Relaxed structures from a DFT study of NH2NH adsorbed on Ir(111) precovered with 7.8 NH per nm²

They can include metastable forms and reference structures, such as a clean host or a free molecule. Learned potentials proposed many of the starting structures, and made any amorphous part.

A slab (H11Ir96N10), relaxed in rev-vdW-DF2 with the first 64 atoms held:
117
Lattice="10.9144 0 0 -5.4572 9.4522 0 0 0 27.5" pbc="T T F"
Ir 1.364 0.788 6
Ir 4.093 0.788 6
Ir 6.822 0.788 6
Ir 9.55 0.788 6
Ir 0 3.151 6
Ir 2.729 3.151 6
Ir 5.457 3.151 6
Ir 8.186 3.151 6
Ir -1.364 5.514 6
Ir 1.364 5.514 6
Ir 4.093 5.514 6
Ir 6.822 5.514 6
Ir -2.729 7.877 6
Ir 0 7.877 6
Ir 2.729 7.877 6
Ir 5.457 7.877 6
Ir 0 0 8.228
Ir 2.729 0 8.228
Ir 5.457 0 8.228
Ir 8.186 0 8.228
Ir -1.364 2.363 8.228
Ir 1.364 2.363 8.228
Ir 4.093 2.363 8.228
Ir 6.822 2.363 8.228
Ir -2.729 4.726 8.228
Ir 0 4.726 8.228
Ir 2.729 4.726 8.228
Ir 5.457 4.726 8.228
Ir -4.093 7.089 8.228
Ir -1.364 7.089 8.228
Ir 1.364 7.089 8.228
Ir 4.093 7.089 8.228
Ir 0 1.575 10.456
Ir 2.729 1.575 10.456
Ir 5.457 1.575 10.456
Ir 8.186 1.575 10.456
Ir -1.364 3.938 10.456
Ir 1.364 3.938 10.456
Ir 4.093 3.938 10.456
Ir 6.822 3.938 10.456
Ir -2.729 6.301 10.456
Ir 0 6.301 10.456
Ir 2.729 6.301 10.456
Ir 5.457 6.301 10.456
Ir -4.093 8.665 10.456
Ir -1.364 8.665 10.456
Ir 1.364 8.665 10.456
Ir 4.093 8.665 10.456
Ir 1.364 0.788 12.684
Ir 4.093 0.788 12.684
Ir 6.822 0.788 12.684
Ir 9.55 0.788 12.684
Ir 0 3.151 12.684
Ir 2.729 3.151 12.684
Ir 5.457 3.151 12.684
Ir 8.186 3.151 12.684
Ir -1.364 5.514 12.684
Ir 1.364 5.514 12.684
Ir 4.093 5.514 12.684
Ir 6.822 5.514 12.684
Ir -2.729 7.877 12.684
Ir 0 7.877 12.684
Ir 2.729 7.877 12.684
Ir 5.457 7.877 12.684
Ir 0.025 0.003 14.892
Ir 2.726 0.004 14.915
Ir 5.465 0.003 14.93
Ir 8.185 0.001 14.925
Ir 1.354 2.353 14.877
Ir 4.104 2.351 14.912
Ir 6.835 2.373 14.917
Ir 9.534 2.373 14.874
Ir -2.722 4.726 14.948
Ir 0.004 4.72 14.918
Ir 2.735 4.709 14.91
Ir 5.466 4.744 14.886
Ir -4.073 7.08 14.905
Ir -1.355 7.079 14.918
Ir 1.357 7.087 14.881
Ir 4.099 7.07 14.899
Ir 4.127 8.647 17.04
Ir 0.001 1.578 17.06
Ir 2.71 1.605 17.133
Ir 1.446 3.891 17.126
Ir 4.077 3.966 17.096
Ir 2.747 6.263 17.094
Ir -1.365 8.714 17.106
Ir 5.399 1.526 17.232
Ir 8.233 1.577 17.217
Ir -1.331 3.868 17.193
Ir 6.805 3.905 17.229
Ir 0.081 6.302 17.194
Ir 1.378 8.61 17.183
Ir 5.392 6.319 17.258
Ir -4.1 8.764 17.279
Ir -2.679 6.324 17.358
N 6.842 0.738 18.423
N 5.339 3.139 18.431
N -1.216 5.43 18.442
N -1.253 2.303 18.468
N 6.773 5.484 18.453
N 1.478 7.032 18.463
N -2.646 8.029 18.478
N 5.352 7.967 18.463
N 2.344 2.157 19.168
N 1.671 3.471 19.165
H 6.849 0.713 19.449
H 1.683 1.467 19.543
H -1.218 2.358 19.493
H 5.431 3.162 19.454
H 2.416 4.124 19.452
H -1.148 5.385 19.467
H 6.748 5.475 19.482
H 1.448 7.049 19.489
H -2.645 8.01 19.505
H 5.321 7.956 19.488
H 3.202 2.168 19.735

A slab (H11Ir96N10), relaxed in rev-vdW-DF2 with the first 64 atoms held:
117
Lattice="10.9144 0 0 -5.4572 9.4522 0 0 0 27.5" pbc="T T F"
Ir 1.364 0.788 6
Ir 4.093 0.788 6
Ir 6.822 0.788 6
Ir 9.55 0.788 6
Ir 0 3.151 6
Ir 2.729 3.151 6
Ir 5.457 3.151 6
Ir 8.186 3.151 6
Ir -1.364 5.514 6
Ir 1.364 5.514 6
Ir 4.093 5.514 6
Ir 6.822 5.514 6
Ir -2.729 7.877 6
Ir 0 7.877 6
Ir 2.729 7.877 6
Ir 5.457 7.877 6
Ir 0 0 8.228
Ir 2.729 0 8.228
Ir 5.457 0 8.228
Ir 8.186 0 8.228
Ir -1.364 2.363 8.228
Ir 1.364 2.363 8.228
Ir 4.093 2.363 8.228
Ir 6.822 2.363 8.228
Ir -2.729 4.726 8.228
Ir 0 4.726 8.228
Ir 2.729 4.726 8.228
Ir 5.457 4.726 8.228
Ir -4.093 7.089 8.228
Ir -1.364 7.089 8.228
Ir 1.364 7.089 8.228
Ir 4.093 7.089 8.228
Ir 0 1.575 10.456
Ir 2.729 1.575 10.456
Ir 5.457 1.575 10.456
Ir 8.186 1.575 10.456
Ir -1.364 3.938 10.456
Ir 1.364 3.938 10.456
Ir 4.093 3.938 10.456
Ir 6.822 3.938 10.456
Ir -2.729 6.301 10.456
Ir 0 6.301 10.456
Ir 2.729 6.301 10.456
Ir 5.457 6.301 10.456
Ir -4.093 8.665 10.456
Ir -1.364 8.665 10.456
Ir 1.364 8.665 10.456
Ir 4.093 8.665 10.456
Ir 1.364 0.788 12.684
Ir 4.093 0.788 12.684
Ir 6.822 0.788 12.684
Ir 9.55 0.788 12.684
Ir 0 3.151 12.684
Ir 2.729 3.151 12.684
Ir 5.457 3.151 12.684
Ir 8.186 3.151 12.684
Ir -1.364 5.514 12.684
Ir 1.364 5.514 12.684
Ir 4.093 5.514 12.684
Ir 6.822 5.514 12.684
Ir -2.729 7.877 12.684
Ir 0 7.877 12.684
Ir 2.729 7.877 12.684
Ir 5.457 7.877 12.684
Ir 0.023 -0.001 14.889
Ir 2.727 0.007 14.912
Ir 5.457 0.005 14.934
Ir 1.354 2.36 14.879
Ir 4.105 2.366 14.943
Ir 6.834 2.363 14.887
Ir 9.534 2.369 14.874
Ir -2.728 4.733 14.938
Ir 0.003 4.726 14.923
Ir 2.739 4.714 14.922
Ir 5.473 4.745 14.882
Ir -1.352 7.088 14.886
Ir 1.365 7.082 14.896
Ir 4.081 7.085 14.878
Ir 6.829 7.071 14.931
Ir 2.725 9.449 14.931
Ir -0.002 1.579 17.056
Ir 2.713 1.597 17.138
Ir 1.415 3.875 17.13
Ir 6.82 3.96 17.127
Ir -1.382 8.687 17.102
Ir 4.125 8.653 17.064
Ir 8.24 1.574 17.214
Ir -1.367 3.887 17.184
Ir 4.098 3.905 17.184
Ir 0.02 6.276 17.213
Ir 2.682 6.298 17.194
Ir 1.359 8.613 17.18
Ir -4.091 8.76 17.239
Ir 5.431 1.526 17.256
Ir -2.751 6.269 17.276
Ir 5.512 6.316 17.27
N 6.867 0.732 18.428
N 5.497 3.156 18.43
N -1.329 5.441 18.448
N 4.059 5.506 18.418
N -2.68 7.946 18.438
N 5.409 7.974 18.445
N -1.258 2.323 18.454
N 1.348 7.082 18.491
N 2.298 2.123 19.178
N 1.58 3.416 19.17
H 4.051 5.516 19.447
H 6.873 0.69 19.453
H 1.655 1.411 19.544
H -1.218 2.391 19.478
H 5.492 3.195 19.456
H 2.277 4.082 19.534
H -1.272 5.391 19.472
H 1.353 7.105 19.519
H -2.694 7.932 19.464
H 5.414 7.97 19.471
H 3.15 2.157 19.753

A slab (H11Ir96N10), relaxed in rev-vdW-DF2 with the first 64 atoms held:
117
Lattice="10.9144 0 0 -5.4572 9.4522 0 0 0 27.5" pbc="T T F"
Ir 1.364 0.788 6
Ir 4.093 0.788 6
Ir 6.822 0.788 6
Ir 9.55 0.788 6
Ir 0 3.151 6
Ir 2.729 3.151 6
Ir 5.457 3.151 6
Ir 8.186 3.151 6
Ir -1.364 5.514 6
Ir 1.364 5.514 6
Ir 4.093 5.514 6
Ir 6.822 5.514 6
Ir -2.729 7.877 6
Ir 0 7.877 6
Ir 2.729 7.877 6
Ir 5.457 7.877 6
Ir 0 0 8.228
Ir 2.729 0 8.228
Ir 5.457 0 8.228
Ir 8.186 0 8.228
Ir -1.364 2.363 8.228
Ir 1.364 2.363 8.228
Ir 4.093 2.363 8.228
Ir 6.822 2.363 8.228
Ir -2.729 4.726 8.228
Ir 0 4.726 8.228
Ir 2.729 4.726 8.228
Ir 5.457 4.726 8.228
Ir -4.093 7.089 8.228
Ir -1.364 7.089 8.228
Ir 1.364 7.089 8.228
Ir 4.093 7.089 8.228
Ir 0 1.575 10.456
Ir 2.729 1.575 10.456
Ir 5.457 1.575 10.456
Ir 8.186 1.575 10.456
Ir -1.364 3.938 10.456
Ir 1.364 3.938 10.456
Ir 4.093 3.938 10.456
Ir 6.822 3.938 10.456
Ir -2.729 6.301 10.456
Ir 0 6.301 10.456
Ir 2.729 6.301 10.456
Ir 5.457 6.301 10.456
Ir -4.093 8.665 10.456
Ir -1.364 8.665 10.456
Ir 1.364 8.665 10.456
Ir 4.093 8.665 10.456
Ir 1.364 0.788 12.684
Ir 4.093 0.788 12.684
Ir 6.822 0.788 12.684
Ir 9.55 0.788 12.684
Ir 0 3.151 12.684
Ir 2.729 3.151 12.684
Ir 5.457 3.151 12.684
Ir 8.186 3.151 12.684
Ir -1.364 5.514 12.684
Ir 1.364 5.514 12.684
Ir 4.093 5.514 12.684
Ir 6.822 5.514 12.684
Ir -2.729 7.877 12.684
Ir 0 7.877 12.684
Ir 2.729 7.877 12.684
Ir 5.457 7.877 12.684
Ir 0.007 0.005 14.879
Ir 8.181 -0.001 14.93
Ir -1.357 2.356 14.885
Ir 1.371 2.369 14.918
Ir 4.086 2.369 14.865
Ir 6.81 2.365 14.909
Ir -2.708 4.734 14.933
Ir -0.018 4.731 14.927
Ir 2.712 4.736 14.911
Ir 5.473 4.718 14.877
Ir -4.093 7.1 14.885
Ir -1.363 7.066 14.913
Ir 1.364 7.088 14.87
Ir 4.092 7.085 14.926
Ir -2.712 9.446 14.914
Ir 0.005 9.442 14.931
Ir 4.098 3.932 17.044
Ir 2.821 1.596 17.139
Ir 5.431 1.583 17.131
Ir 8.159 1.577 17.093
Ir 5.458 6.253 17.081
Ir 0.034 1.539 17.174
Ir 1.442 3.885 17.208
Ir 6.739 3.885 17.241
Ir 2.809 6.273 17.242
Ir -4.094 8.689 17.163
Ir -1.361 8.692 17.153
Ir 1.401 8.727 17.245
Ir 4.16 8.692 17.157
Ir -1.378 3.956 17.272
Ir -2.705 6.249 17.295
Ir -0.017 6.265 17.264
N 8.131 3.05 18.449
N 0.051 3.093 18.424
N 1.436 5.458 18.433
N -2.737 7.933 18.413
N -0.005 7.936 18.426
N 2.828 7.909 18.417
N 6.712 5.5 18.45
N -5.426 9.451 18.467
N 3.325 1.601 19.184
N 4.803 1.606 19.174
H 0.086 3.044 19.449
H 2.874 7.928 19.441
H -2.741 8.064 19.431
H 3.085 2.564 19.468
H 8.129 3.072 19.475
H 1.451 5.437 19.459
H 6.694 5.488 19.475
H -0.051 7.911 19.453
H -5.418 9.444 19.495
H 5.181 2.448 19.631
H 5.132 0.767 19.661

A slab (H11Ir96N10), relaxed in rev-vdW-DF2 with the first 64 atoms held:
117
Lattice="10.9144 0 0 -5.4572 9.4522 0 0 0 27.5" pbc="T T F"
Ir 1.364 0.788 6
Ir 4.093 0.788 6
Ir 6.822 0.788 6
Ir 9.55 0.788 6
Ir 0 3.151 6
Ir 2.729 3.151 6
Ir 5.457 3.151 6
Ir 8.186 3.151 6
Ir -1.364 5.514 6
Ir 1.364 5.514 6
Ir 4.093 5.514 6
Ir 6.822 5.514 6
Ir -2.729 7.877 6
Ir 0 7.877 6
Ir 2.729 7.877 6
Ir 5.457 7.877 6
Ir 0 0 8.228
Ir 2.729 0 8.228
Ir 5.457 0 8.228
Ir 8.186 0 8.228
Ir -1.364 2.363 8.228
Ir 1.364 2.363 8.228
Ir 4.093 2.363 8.228
Ir 6.822 2.363 8.228
Ir -2.729 4.726 8.228
Ir 0 4.726 8.228
Ir 2.729 4.726 8.228
Ir 5.457 4.726 8.228
Ir -4.093 7.089 8.228
Ir -1.364 7.089 8.228
Ir 1.364 7.089 8.228
Ir 4.093 7.089 8.228
Ir 0 1.575 10.456
Ir 2.729 1.575 10.456
Ir 5.457 1.575 10.456
Ir 8.186 1.575 10.456
Ir -1.364 3.938 10.456
Ir 1.364 3.938 10.456
Ir 4.093 3.938 10.456
Ir 6.822 3.938 10.456
Ir -2.729 6.301 10.456
Ir 0 6.301 10.456
Ir 2.729 6.301 10.456
Ir 5.457 6.301 10.456
Ir -4.093 8.665 10.456
Ir -1.364 8.665 10.456
Ir 1.364 8.665 10.456
Ir 4.093 8.665 10.456
Ir 1.364 0.788 12.684
Ir 4.093 0.788 12.684
Ir 6.822 0.788 12.684
Ir 9.55 0.788 12.684
Ir 0 3.151 12.684
Ir 2.729 3.151 12.684
Ir 5.457 3.151 12.684
Ir 8.186 3.151 12.684
Ir -1.364 5.514 12.684
Ir 1.364 5.514 12.684
Ir 4.093 5.514 12.684
Ir 6.822 5.514 12.684
Ir -2.729 7.877 12.684
Ir 0 7.877 12.684
Ir 2.729 7.877 12.684
Ir 5.457 7.877 12.684
Ir -1.371 2.374 14.898
Ir 1.371 2.378 14.893
Ir 4.088 2.374 14.888
Ir 6.835 2.357 14.873
Ir 0.008 4.745 14.901
Ir 2.742 4.704 14.945
Ir 8.189 4.71 14.904
Ir 5.457 4.75 14.908
Ir -1.349 7.099 14.916
Ir 4.081 7.093 14.916
Ir 6.82 7.086 14.928
Ir -2.727 9.435 14.878
Ir 0.009 9.446 14.922
Ir 2.731 9.432 14.88
Ir 5.461 9.441 14.912
Ir 1.37 7.085 14.951
Ir -0.011 1.575 17.043
Ir 2.72 1.555 17.064
Ir 5.461 1.601 17.057
Ir 8.176 1.576 17.089
Ir 6.843 3.922 17.084
Ir -2.753 6.251 17.096
Ir 2.744 6.307 17.2
Ir 5.553 6.299 17.22
Ir -4.046 8.685 17.186
Ir -1.401 8.71 17.201
Ir 1.423 8.716 17.206
Ir 4.074 8.7 17.213
Ir 1.381 3.848 17.274
Ir 4.076 3.794 17.259
Ir -1.425 3.852 17.282
Ir -0.038 6.299 17.352
N 4.153 5.463 18.377
N 5.495 7.92 18.432
N 0.006 8.006 18.441
N 2.722 0.099 18.477
N 8.2 0.115 18.492
N -0.013 2.98 18.47
N -1.525 5.478 18.477
N 1.424 5.471 18.456
N 5.098 2.717 18.804
N 6.296 3.467 19.124
H 4.08 5.495 19.403
H 2.694 0.042 19.503
H 8.204 0.063 19.519
H 7.017 2.862 19.544
H -0.015 2.97 19.496
H -1.511 5.492 19.505
H 1.448 5.471 19.484
H 0 8.047 19.469
H 5.516 7.951 19.458
H 4.593 2.386 19.638
H 6.098 4.301 19.694

A slab (H11Ir96N10), relaxed in rev-vdW-DF2 with the first 64 atoms held:
117
Lattice="10.9144 0 0 -5.4572 9.4522 0 0 0 27.5" pbc="T T F"
Ir 1.364 0.788 6
Ir 4.093 0.788 6
Ir 6.822 0.788 6
Ir 9.55 0.788 6
Ir 0 3.151 6
Ir 2.729 3.151 6
Ir 5.457 3.151 6
Ir 8.186 3.151 6
Ir -1.364 5.514 6
Ir 1.364 5.514 6
Ir 4.093 5.514 6
Ir 6.822 5.514 6
Ir -2.729 7.877 6
Ir 0 7.877 6
Ir 2.729 7.877 6
Ir 5.457 7.877 6
Ir 0 0 8.228
Ir 2.729 0 8.228
Ir 5.457 0 8.228
Ir 8.186 0 8.228
Ir -1.364 2.363 8.228
Ir 1.364 2.363 8.228
Ir 4.093 2.363 8.228
Ir 6.822 2.363 8.228
Ir -2.729 4.726 8.228
Ir 0 4.726 8.228
Ir 2.729 4.726 8.228
Ir 5.457 4.726 8.228
Ir -4.093 7.089 8.228
Ir -1.364 7.089 8.228
Ir 1.364 7.089 8.228
Ir 4.093 7.089 8.228
Ir 0 1.575 10.456
Ir 2.729 1.575 10.456
Ir 5.457 1.575 10.456
Ir 8.186 1.575 10.456
Ir -1.364 3.938 10.456
Ir 1.364 3.938 10.456
Ir 4.093 3.938 10.456
Ir 6.822 3.938 10.456
Ir -2.729 6.301 10.456
Ir 0 6.301 10.456
Ir 2.729 6.301 10.456
Ir 5.457 6.301 10.456
Ir -4.093 8.665 10.456
Ir -1.364 8.665 10.456
Ir 1.364 8.665 10.456
Ir 4.093 8.665 10.456
Ir 1.364 0.788 12.684
Ir 4.093 0.788 12.684
Ir 6.822 0.788 12.684
Ir 9.55 0.788 12.684
Ir 0 3.151 12.684
Ir 2.729 3.151 12.684
Ir 5.457 3.151 12.684
Ir 8.186 3.151 12.684
Ir -1.364 5.514 12.684
Ir 1.364 5.514 12.684
Ir 4.093 5.514 12.684
Ir 6.822 5.514 12.684
Ir -2.729 7.877 12.684
Ir 0 7.877 12.684
Ir 2.729 7.877 12.684
Ir 5.457 7.877 12.684
Ir 2.727 0.023 14.901
Ir 8.188 0.017 14.914
Ir -1.343 2.369 14.901
Ir 1.36 2.374 14.914
Ir 6.835 2.363 14.92
Ir -2.722 4.716 14.916
Ir 0.007 4.712 14.886
Ir 2.737 4.72 14.922
Ir 5.459 4.709 14.885
Ir -1.353 7.082 14.863
Ir 1.358 7.109 14.909
Ir 4.097 7.106 14.898
Ir 6.813 7.099 14.898
Ir 0 9.431 14.921
Ir 5.464 9.435 14.916
Ir 4.104 2.353 14.955
Ir 5.47 1.483 17.127
Ir -2.711 6.318 17.051
Ir -0.008 6.293 17.087
Ir 2.711 6.331 17.062
Ir 5.455 6.288 17.088
Ir -1.382 8.627 17.101
Ir 0.028 1.578 17.191
Ir 2.805 1.585 17.239
Ir 8.187 1.602 17.157
Ir -1.326 3.984 17.224
Ir 1.345 3.984 17.226
Ir 4.134 3.969 17.202
Ir 6.78 3.959 17.205
Ir 4.106 8.585 17.248
Ir -4.121 8.566 17.263
Ir 1.252 8.663 17.369
N 1.408 0.757 18.412
N 9.544 0.775 18.398
N 2.767 3.202 18.444
N 8.162 3.195 18.43
N -2.666 7.768 18.447
N 0.006 4.843 18.494
N 5.462 4.826 18.475
N 2.7 7.757 18.468
N 6.073 0.531 18.923
H 1.375 0.776 19.438
H 9.545 0.801 19.425
H 6.883 0.972 19.367
H 4.243 0.092 19.504
H 2.791 3.212 19.47
H 8.164 3.211 19.458
H 0.006 4.827 19.52
H 5.463 4.795 19.501
H -2.7 7.711 19.47
H 2.757 7.722 19.491
N 5.15 0.206 19.98
H -0.057 8.723 20.331

A slab (H8Ir96N8), relaxed in rev-vdW-DF2 with the first 64 atoms held:
112
Lattice="10.9144 0 0 -5.4572 9.4522 0 0 0 27.5" pbc="T T F"
Ir 1.364 0.788 6
Ir 4.093 0.788 6
Ir 6.822 0.788 6
Ir 9.55 0.788 6
Ir 0 3.151 6
Ir 2.729 3.151 6
Ir 5.457 3.151 6
Ir 8.186 3.151 6
Ir -1.364 5.514 6
Ir 1.364 5.514 6
Ir 4.093 5.514 6
Ir 6.822 5.514 6
Ir -2.729 7.877 6
Ir 0 7.877 6
Ir 2.729 7.877 6
Ir 5.457 7.877 6
Ir 0 0 8.228
Ir 2.729 0 8.228
Ir 5.457 0 8.228
Ir 8.186 0 8.228
Ir -1.364 2.363 8.228
Ir 1.364 2.363 8.228
Ir 4.093 2.363 8.228
Ir 6.822 2.363 8.228
Ir -2.729 4.726 8.228
Ir 0 4.726 8.228
Ir 2.729 4.726 8.228
Ir 5.457 4.726 8.228
Ir -4.093 7.089 8.228
Ir -1.364 7.089 8.228
Ir 1.364 7.089 8.228
Ir 4.093 7.089 8.228
Ir 0 1.575 10.456
Ir 2.729 1.575 10.456
Ir 5.457 1.575 10.456
Ir 8.186 1.575 10.456
Ir -1.364 3.938 10.456
Ir 1.364 3.938 10.456
Ir 4.093 3.938 10.456
Ir 6.822 3.938 10.456
Ir -2.729 6.301 10.456
Ir 0 6.301 10.456
Ir 2.729 6.301 10.456
Ir 5.457 6.301 10.456
Ir -4.093 8.665 10.456
Ir -1.364 8.665 10.456
Ir 1.364 8.665 10.456
Ir 4.093 8.665 10.456
Ir 1.364 0.788 12.684
Ir 4.093 0.788 12.684
Ir 6.822 0.788 12.684
Ir 9.55 0.788 12.684
Ir 0 3.151 12.684
Ir 2.729 3.151 12.684
Ir 5.457 3.151 12.684
Ir 8.186 3.151 12.684
Ir -1.364 5.514 12.684
Ir 1.364 5.514 12.684
Ir 4.093 5.514 12.684
Ir 6.822 5.514 12.684
Ir -2.729 7.877 12.684
Ir 0 7.877 12.684
Ir 2.729 7.877 12.684
Ir 5.457 7.877 12.684
Ir 0.019 0 14.891
Ir 5.461 0.002 14.929
Ir 1.357 2.358 14.87
Ir 4.113 2.368 14.932
Ir 6.837 2.364 14.893
Ir 9.539 2.368 14.887
Ir -0.011 4.735 14.907
Ir 2.751 4.729 14.902
Ir 5.472 4.742 14.895
Ir 8.182 4.729 14.944
Ir -1.357 7.084 14.884
Ir 1.364 7.083 14.897
Ir 4.082 7.087 14.88
Ir 6.823 7.069 14.945
Ir -2.731 9.44 14.884
Ir 2.728 9.45 14.932
Ir 1.4 3.871 17.046
Ir 0.04 1.602 17.112
Ir 2.698 1.589 17.074
Ir 6.805 3.956 17.136
Ir -1.394 8.696 17.093
Ir 4.128 8.657 17.067
Ir 8.241 1.569 17.21
Ir -1.365 3.881 17.206
Ir 4.05 3.877 17.229
Ir 0.021 6.265 17.213
Ir 2.676 6.279 17.195
Ir 1.353 8.611 17.174
Ir -4.091 8.76 17.24
Ir 5.406 1.53 17.251
Ir -2.76 6.27 17.282
Ir 5.496 6.305 17.288
N 6.853 0.735 18.417
N 5.488 3.15 18.434
N 4.04 5.489 18.432
N -2.681 7.95 18.436
N 5.407 7.974 18.446
N -1.274 2.307 18.471
N -1.338 5.449 18.456
N 1.349 7.084 18.486
H 6.853 0.694 19.442
H -1.274 2.331 19.497
H 5.44 3.149 19.458
H -1.296 5.424 19.481
H 3.983 5.474 19.457
H 1.359 7.1 19.513
H -2.697 7.977 19.46
H 5.42 7.998 19.471
